Relaxed structures from a DFT study of PH3 adsorbed on hydroxylated monoclinic HfO2(-111), with 2.3 terminal OH, 2.3 bridging OH and 2.3 H2O per nm²

They can include metastable forms and reference structures, such as a clean host or a free molecule. Learned potentials proposed many of the starting structures, and made any amorphous part.

A slab (H27Hf36O84P), relaxed in r2SCAN+rVV10 with the first 54 atoms held:
148
Lattice="11.8704 0 0 -4.9449 11.0328 0 0 0 28" pbc="T T F"
H 5.781 0.335 5.001
H 0.175 4.016 5.002
H 6.436 7.677 5
H 2.74 1.61 5.149
H 3.403 8.965 5.148
O 3.085 2.509 5.249
H 2.27 3.106 5.204
H 9.008 5.277 5.155
O -2.521 6.178 5.25
H 8.532 6.772 5.204
O 3.746 9.864 5.249
H 2.93 10.46 5.204
O 6.57 0.337 5.549
O 0.965 4.016 5.55
O 7.226 7.679 5.548
H 7.351 2.435 5.778
H 1.745 6.111 5.779
H -3.86 9.795 5.774
O 7.866 3.129 6.224
O 2.26 6.805 6.224
O -3.345 10.486 6.223
O 10.631 0.476 6.784
O 5.026 4.154 6.785
O -0.58 7.831 6.784
O 4.208 0.469 6.934
O -1.397 4.146 6.936
O 4.867 7.824 6.936
Hf 9.511 2.274 7.338
Hf 3.906 5.952 7.338
Hf -1.699 9.63 7.337
Hf 3.778 2.548 7.42
Hf -1.828 6.225 7.42
Hf 4.438 9.903 7.42
O 8.237 0.675 7.487
O 2.632 4.353 7.487
O -2.974 8.031 7.483
Hf 6.253 0.118 7.598
O 1.75 1.951 7.561
Hf 0.649 3.796 7.598
O 8.016 5.628 7.565
Hf 6.913 7.473 7.598
O 2.41 9.307 7.561
Hf 0.501 0.396 7.899
Hf 6.766 4.074 7.9
Hf 1.161 7.751 7.899
O 5.815 2.093 8.199
O 0.21 5.771 8.199
O 6.476 9.449 8.198
O -0.583 2.231 8.48
O 5.682 5.909 8.48
O 0.077 9.586 8.479
O 8.479 3.11 8.806
O 2.873 6.789 8.806
O -2.731 10.466 8.805
O 3.74 2.848 9.46
O -1.867 6.521 9.458
O 4.398 10.202 9.458
O 6.619 0.163 9.84
O 1.012 3.84 9.842
O 7.278 7.515 9.837
O 0.204 0.295 10.023
O 6.471 3.968 10.022
O 0.864 7.645 10.021
Hf 5.462 1.995 10.36
Hf -0.142 5.67 10.358
Hf 6.122 9.349 10.357
O 4.207 0.414 10.604
Hf -0.266 2.296 10.641
O -1.399 4.091 10.612
Hf 5.999 5.968 10.615
O 4.866 7.768 10.605
Hf 0.396 9.646 10.616
O 9.645 1.682 10.819
Hf 8.515 3.484 10.813
O 4.04 5.359 10.811
Hf 2.904 7.16 10.81
O -1.564 9.038 10.808
Hf -2.702 10.843 10.806
Hf 8.392 0.098 11.037
Hf 2.786 3.778 11.04
Hf -2.818 7.459 11.032
O 1.776 1.808 11.39
O 8.035 5.48 11.394
O 2.431 9.155 11.393
O 7.236 1.941 11.577
O 1.624 5.613 11.579
O -3.979 9.297 11.564
O 4.518 2.928 11.942
O -1.088 6.604 11.938
O 5.171 10.276 11.936
O 6.011 6.312 12.63
O 0.413 9.993 12.627
O -0.249 2.634 12.658
O 3.229 7.214 12.944
O -2.372 10.893 12.935
O 8.845 3.553 12.967
O 2.437 3.677 13.189
O -3.177 7.366 13.167
O 3.081 11.018 13.18
Hf 1.481 1.694 13.516
Hf 7.739 5.384 13.515
Hf 2.143 9.052 13.521
Hf 7.604 1.96 13.794
Hf 1.988 5.639 13.807
Hf -3.618 9.32 13.794
O 0.24 0.126 13.858
O 5.615 1.411 13.904
O 6.509 3.814 13.879
O -0.002 5.087 13.946
O 0.897 7.493 13.855
O 6.269 8.757 13.899
Hf 4.475 3.219 13.972
Hf -1.134 6.919 13.961
Hf 5.13 10.572 13.965
Hf 4.99 7.174 14.099
Hf -0.61 10.857 14.091
Hf -1.281 3.507 14.169
O 9.639 1.581 14.445
O 4.032 5.294 14.489
O -1.574 8.979 14.482
O 3.232 1.621 14.63
O -2.4 5.367 14.62
O 3.881 8.975 14.639
O 0.452 2.61 15.186
O 6.652 6.335 15.203
O 1.043 10.005 15.197
H 0.962 3.295 15.649
H 7.166 7.054 15.614
H 1.558 10.713 15.623
O 7.288 1.68 15.847
O -3.945 9.033 15.843
O 1.676 5.435 15.868
H 11.173 0.466 16.203
H 5.968 2.64 16.212
O 5.168 3.245 16.168
H 5.529 4.141 16.241
H 0.397 6.378 16.186
O -0.429 6.963 16.159
H -0.095 7.869 16.233
H 6.627 9.989 16.197
O 5.837 10.614 16.155
H 8.091 1.588 16.366
H 2.479 5.452 16.396
H -3.145 9.035 16.378
P 9.933 3.826 16.946
H 8.604 4.208 17.224
H -1.297 4.924 17.556
H 10.09 2.9 18.006

A slab (H27Hf36O84P), relaxed in r2SCAN+rVV10 with the first 54 atoms held:
148
Lattice="11.8704 0 0 -4.9449 11.0328 0 0 0 28" pbc="T T F"
H 5.781 0.335 5.001
H 0.175 4.016 5.002
H 6.436 7.677 5
H 2.74 1.61 5.149
H 3.403 8.965 5.148
O 3.085 2.509 5.249
H 2.27 3.106 5.204
H 9.008 5.277 5.155
O -2.521 6.178 5.25
H 8.532 6.772 5.204
O 3.746 9.864 5.249
H 2.93 10.46 5.204
O 6.57 0.337 5.549
O 0.965 4.016 5.55
O 7.226 7.679 5.548
H 7.351 2.435 5.778
H 1.745 6.111 5.779
H -3.86 9.795 5.774
O 7.866 3.129 6.224
O 2.26 6.805 6.224
O -3.345 10.486 6.223
O 10.631 0.476 6.784
O 5.026 4.154 6.785
O -0.58 7.831 6.784
O 4.208 0.469 6.934
O -1.397 4.146 6.936
O 4.867 7.824 6.936
Hf 9.511 2.274 7.338
Hf 3.906 5.952 7.338
Hf -1.699 9.63 7.337
Hf 3.778 2.548 7.42
Hf -1.828 6.225 7.42
Hf 4.438 9.903 7.42
O 8.237 0.675 7.487
O 2.632 4.353 7.487
O -2.974 8.031 7.483
Hf 6.253 0.118 7.598
O 1.75 1.951 7.561
Hf 0.649 3.796 7.598
O 8.016 5.628 7.565
Hf 6.913 7.473 7.598
O 2.41 9.307 7.561
Hf 0.501 0.396 7.899
Hf 6.766 4.074 7.9
Hf 1.161 7.751 7.899
O 5.815 2.093 8.199
O 0.21 5.771 8.199
O 6.476 9.449 8.198
O -0.583 2.231 8.48
O 5.682 5.909 8.48
O 0.077 9.586 8.479
O 8.479 3.11 8.806
O 2.873 6.789 8.806
O -2.731 10.466 8.805
O 3.74 2.848 9.46
O -1.867 6.521 9.458
O 4.397 10.202 9.458
O 6.619 0.163 9.84
O 1.012 3.84 9.842
O 7.278 7.515 9.837
O 0.204 0.295 10.023
O 6.47 3.968 10.021
O 0.864 7.645 10.021
Hf 5.462 1.995 10.36
Hf -0.142 5.67 10.358
Hf 6.122 9.349 10.357
O 4.207 0.414 10.604
Hf -0.267 2.296 10.641
O -1.399 4.091 10.612
Hf 5.999 5.968 10.615
O 4.865 7.768 10.605
Hf 0.395 9.646 10.616
O 9.645 1.682 10.819
Hf 8.515 3.484 10.813
O 4.04 5.359 10.811
Hf 2.903 7.16 10.81
O -1.564 9.038 10.809
Hf -2.702 10.843 10.806
Hf 8.392 0.098 11.037
Hf 2.786 3.778 11.04
Hf -2.818 7.459 11.032
O 1.775 1.808 11.39
O 8.034 5.48 11.394
O 2.431 9.155 11.393
O 7.236 1.942 11.578
O 1.624 5.613 11.578
O -3.979 9.297 11.564
O 4.518 2.928 11.942
O -1.089 6.603 11.938
O 5.171 10.277 11.936
O 6.01 6.312 12.63
O 0.413 9.994 12.627
O -0.25 2.635 12.658
O 3.229 7.214 12.944
O -2.373 10.893 12.935
O 8.845 3.553 12.967
O 2.437 3.677 13.19
O -3.177 7.366 13.166
O 3.081 11.018 13.18
Hf 1.48 1.694 13.516
Hf 7.739 5.384 13.514
Hf 2.143 9.053 13.521
Hf 7.604 1.959 13.794
Hf 1.988 5.639 13.808
Hf -3.618 9.32 13.794
O 0.24 0.126 13.858
O 5.615 1.411 13.903
O 6.509 3.814 13.881
O -0.002 5.087 13.949
O 0.897 7.493 13.852
O 6.268 8.757 13.899
Hf 4.475 3.219 13.972
Hf -1.134 6.92 13.961
Hf 5.13 10.572 13.965
Hf 4.99 7.174 14.099
Hf -0.611 10.858 14.091
Hf -1.281 3.507 14.17
O 9.639 1.581 14.446
O 4.033 5.294 14.489
O -1.575 8.98 14.481
O 3.232 1.621 14.629
O -2.4 5.367 14.621
O 3.881 8.975 14.639
O 0.451 2.609 15.187
O 6.652 6.336 15.203
O 1.042 10.004 15.197
H 7.166 7.056 15.614
H 1.557 10.712 15.623
H 0.96 3.291 15.652
O 7.286 1.676 15.847
O -3.945 9.033 15.843
O 1.679 5.447 15.869
H 11.171 0.465 16.206
H 5.966 2.635 16.212
O 5.166 3.241 16.169
H 5.527 4.136 16.244
H 0.4 6.386 16.186
O -0.428 6.969 16.158
H -0.096 7.876 16.229
H 6.626 9.988 16.197
O 5.836 10.612 16.156
H 8.09 1.582 16.366
H 2.482 5.465 16.396
H -3.145 9.034 16.378
P 9.921 3.837 16.943
H 8.582 4.196 17.201
H -1.338 4.955 17.546
H 10.083 2.927 18.016

A slab (H27Hf36O84P), relaxed in r2SCAN+rVV10 with the first 54 atoms held:
148
Lattice="11.8704 0 0 -4.9449 11.0328 0 0 0 28" pbc="T T F"
H 5.781 0.335 5.001
H 0.175 4.016 5.002
H 6.436 7.677 5
H 2.74 1.61 5.149
H 3.403 8.965 5.148
O 3.085 2.509 5.249
H 2.27 3.106 5.204
H 9.008 5.277 5.155
O -2.521 6.178 5.25
H 8.532 6.772 5.204
O 3.746 9.864 5.249
H 2.93 10.46 5.204
O 6.57 0.337 5.549
O 0.965 4.016 5.55
O 7.226 7.679 5.548
H 7.351 2.435 5.778
H 1.745 6.111 5.779
H -3.86 9.795 5.774
O 7.866 3.129 6.224
O 2.26 6.805 6.224
O -3.345 10.486 6.223
O 10.631 0.476 6.784
O 5.026 4.154 6.785
O -0.58 7.831 6.784
O 4.208 0.469 6.934
O -1.397 4.146 6.936
O 4.867 7.824 6.936
Hf 9.511 2.274 7.338
Hf 3.906 5.952 7.338
Hf -1.699 9.63 7.337
Hf 3.778 2.548 7.42
Hf -1.828 6.225 7.42
Hf 4.438 9.903 7.42
O 8.237 0.675 7.487
O 2.632 4.353 7.487
O -2.974 8.031 7.483
Hf 6.253 0.118 7.598
O 1.75 1.951 7.561
Hf 0.649 3.796 7.598
O 8.016 5.628 7.565
Hf 6.913 7.473 7.598
O 2.41 9.307 7.561
Hf 0.501 0.396 7.899
Hf 6.766 4.074 7.9
Hf 1.161 7.751 7.899
O 5.815 2.093 8.199
O 0.21 5.771 8.199
O 6.476 9.449 8.198
O -0.583 2.231 8.48
O 5.682 5.909 8.48
O 0.077 9.586 8.479
O 8.479 3.11 8.806
O 2.873 6.789 8.806
O -2.731 10.466 8.805
O 3.737 2.846 9.458
O -1.865 6.526 9.46
O 4.398 10.197 9.458
O 6.617 0.159 9.837
O 1.014 3.841 9.84
O 7.277 7.518 9.842
O 0.204 0.289 10.021
O 6.468 3.973 10.024
O 0.865 7.646 10.021
Hf 5.462 1.994 10.357
Hf -0.143 5.673 10.36
Hf 6.123 9.347 10.358
O 4.205 0.412 10.605
Hf -0.265 2.291 10.616
O -1.398 4.092 10.605
Hf 5.998 5.973 10.641
O 4.866 7.768 10.612
Hf 0.393 9.646 10.615
O 9.646 1.683 10.809
Hf 8.508 3.488 10.806
O 4.04 5.36 10.819
Hf 2.909 7.162 10.814
O -1.566 9.037 10.811
Hf -2.702 10.837 10.809
Hf 8.392 0.104 11.031
Hf 2.787 3.776 11.037
Hf -2.819 7.456 11.04
O 1.771 1.799 11.393
O 8.04 5.485 11.39
O 2.429 9.157 11.394
O 7.231 1.941 11.564
O 1.631 5.619 11.578
O -3.981 9.291 11.579
O 4.511 2.921 11.936
O -1.088 6.606 11.942
O 5.177 10.281 11.938
O -0.248 2.638 12.627
O 0.405 9.989 12.63
O 6.015 6.312 12.658
O 8.837 3.537 12.935
O -2.377 10.892 12.944
O 3.239 7.231 12.967
O 8.033 0.011 13.166
O 2.42 3.663 13.18
O -3.169 7.354 13.19
Hf 1.482 1.697 13.521
Hf 7.745 5.372 13.517
Hf 2.133 9.061 13.515
Hf 7.592 1.965 13.794
Hf 1.998 5.637 13.794
Hf -3.618 9.316 13.808
O 0.236 0.137 13.853
O 5.608 1.401 13.899
O 6.504 3.804 13.859
O 0.009 5.088 13.902
O 0.904 7.492 13.881
O 6.262 8.765 13.948
Hf 4.469 3.216 13.965
Hf -1.131 6.896 13.972
Hf 5.131 10.597 13.96
Hf -1.271 3.502 14.091
Hf -0.616 10.852 14.099
Hf 4.984 7.184 14.17
O 4.033 5.258 14.446
O 9.635 1.624 14.481
O -1.573 8.971 14.489
O 3.22 1.62 14.639
O -2.374 5.298 14.63
O 3.865 9.045 14.621
O 0.381 2.648 15.197
O 6.716 6.287 15.187
O 1.046 10.013 15.203
H 0.896 3.356 15.624
H 1.56 10.734 15.613
H 7.225 6.971 15.651
O 7.265 1.676 15.843
O 1.679 5.352 15.846
O -3.927 9.116 15.868
H 11.116 0.52 16.229
H 5.964 2.631 16.197
O 5.173 3.255 16.156
H 5.561 4.141 16.21
H 0.359 6.31 16.212
O -0.44 6.917 16.169
H -0.079 7.812 16.246
H 6.663 10.062 16.187
O 5.837 10.646 16.159
H 8.064 1.679 16.377
H 2.482 5.256 16.367
H -3.123 9.133 16.395
P 4.308 7.515 16.939
H 2.969 7.877 17.194
H 4.92 8.633 17.538
H 4.466 6.607 18.015

A slab (H27Hf36O84P), relaxed in r2SCAN+rVV10 with the first 54 atoms held:
148
Lattice="11.8704 0 0 -4.9449 11.0328 0 0 0 28" pbc="T T F"
H 5.781 0.335 5.001
H 0.175 4.016 5.002
H 6.436 7.677 5
H 2.74 1.61 5.149
H 3.403 8.965 5.148
O 3.085 2.509 5.249
H 2.27 3.106 5.204
H 9.008 5.277 5.155
O -2.521 6.178 5.25
H 8.532 6.772 5.204
O 3.746 9.864 5.249
H 2.93 10.46 5.204
O 6.57 0.337 5.549
O 0.965 4.016 5.55
O 7.226 7.679 5.548
H 7.351 2.435 5.778
H 1.745 6.111 5.779
H -3.86 9.795 5.774
O 7.866 3.129 6.224
O 2.26 6.805 6.224
O -3.345 10.486 6.223
O 10.631 0.476 6.784
O 5.026 4.154 6.785
O -0.58 7.831 6.784
O 4.208 0.469 6.934
O -1.397 4.146 6.936
O 4.867 7.824 6.936
Hf 9.511 2.274 7.338
Hf 3.906 5.952 7.338
Hf -1.699 9.63 7.337
Hf 3.778 2.548 7.42
Hf -1.828 6.225 7.42
Hf 4.438 9.903 7.42
O 8.237 0.675 7.487
O 2.632 4.353 7.487
O -2.974 8.031 7.483
Hf 6.253 0.118 7.598
O 1.75 1.951 7.561
Hf 0.649 3.796 7.598
O 8.016 5.628 7.565
Hf 6.913 7.473 7.598
O 2.41 9.307 7.561
Hf 0.501 0.396 7.899
Hf 6.766 4.074 7.9
Hf 1.161 7.751 7.899
O 5.815 2.093 8.199
O 0.21 5.771 8.199
O 6.476 9.449 8.198
O -0.583 2.231 8.48
O 5.682 5.909 8.48
O 0.077 9.586 8.479
O 8.479 3.11 8.806
O 2.873 6.789 8.806
O -2.731 10.466 8.805
O 3.74 2.848 9.46
O -1.868 6.52 9.458
O 4.397 10.201 9.458
O 6.619 0.163 9.84
O 1.012 3.84 9.842
O 7.278 7.515 9.837
O 0.204 0.295 10.023
O 6.47 3.968 10.022
O 0.863 7.645 10.021
Hf 5.462 1.995 10.36
Hf -0.142 5.67 10.358
Hf 6.122 9.349 10.357
O 4.207 0.414 10.605
Hf -0.267 2.296 10.641
O -1.399 4.09 10.612
Hf 5.999 5.968 10.615
O 4.865 7.768 10.606
Hf 0.395 9.646 10.616
O 9.645 1.682 10.819
Hf 8.514 3.484 10.813
O 4.039 5.359 10.811
Hf 2.903 7.16 10.81
O -1.564 9.038 10.808
Hf -2.702 10.843 10.806
Hf 8.392 0.098 11.037
Hf 2.786 3.778 11.04
Hf -2.818 7.459 11.032
O 1.776 1.808 11.39
O 8.034 5.48 11.394
O 2.431 9.154 11.393
O 7.236 1.941 11.578
O 1.624 5.613 11.579
O -3.979 9.296 11.564
O 4.518 2.928 11.941
O -1.089 6.604 11.938
O 5.171 10.277 11.936
O 6.01 6.311 12.63
O 0.412 9.992 12.627
O -0.25 2.633 12.658
O 3.228 7.214 12.944
O -2.373 10.892 12.935
O 8.844 3.552 12.967
O 2.437 3.677 13.189
O -3.178 7.366 13.166
O 3.081 11.018 13.18
Hf 1.48 1.694 13.516
Hf 7.739 5.383 13.514
Hf 2.142 9.052 13.521
Hf 7.603 1.959 13.794
Hf 1.988 5.638 13.807
Hf -3.618 9.32 13.794
O 0.239 0.126 13.86
O 5.614 1.411 13.902
O 6.509 3.814 13.882
O -0.003 5.087 13.947
O 0.897 7.492 13.855
O 6.268 8.756 13.898
Hf 4.474 3.219 13.972
Hf -1.134 6.919 13.961
Hf 5.129 10.572 13.965
Hf 4.989 7.174 14.099
Hf -0.611 10.857 14.091
Hf -1.282 3.507 14.17
O 9.638 1.581 14.447
O 4.032 5.293 14.489
O -1.575 8.979 14.482
O 3.232 1.621 14.629
O -2.401 5.366 14.621
O 3.88 8.975 14.639
O 0.453 2.611 15.186
O 6.651 6.336 15.203
O 1.042 10.005 15.197
H 0.961 3.296 15.648
H 7.165 7.056 15.614
H 1.557 10.714 15.623
O 7.284 1.674 15.846
O -3.946 9.031 15.843
O 1.677 5.436 15.868
H 11.169 0.462 16.208
H 5.963 2.633 16.212
O 5.165 3.24 16.169
H 5.527 4.135 16.244
H 0.398 6.378 16.186
O -0.429 6.962 16.16
H -0.097 7.869 16.233
H 6.625 9.985 16.197
O 5.834 10.61 16.156
H 8.088 1.585 16.366
H 2.481 5.453 16.395
H -3.147 9.033 16.378
P 9.935 3.825 16.944
H 8.599 4.183 17.218
H -1.318 4.936 17.553
H 10.105 2.902 18.005
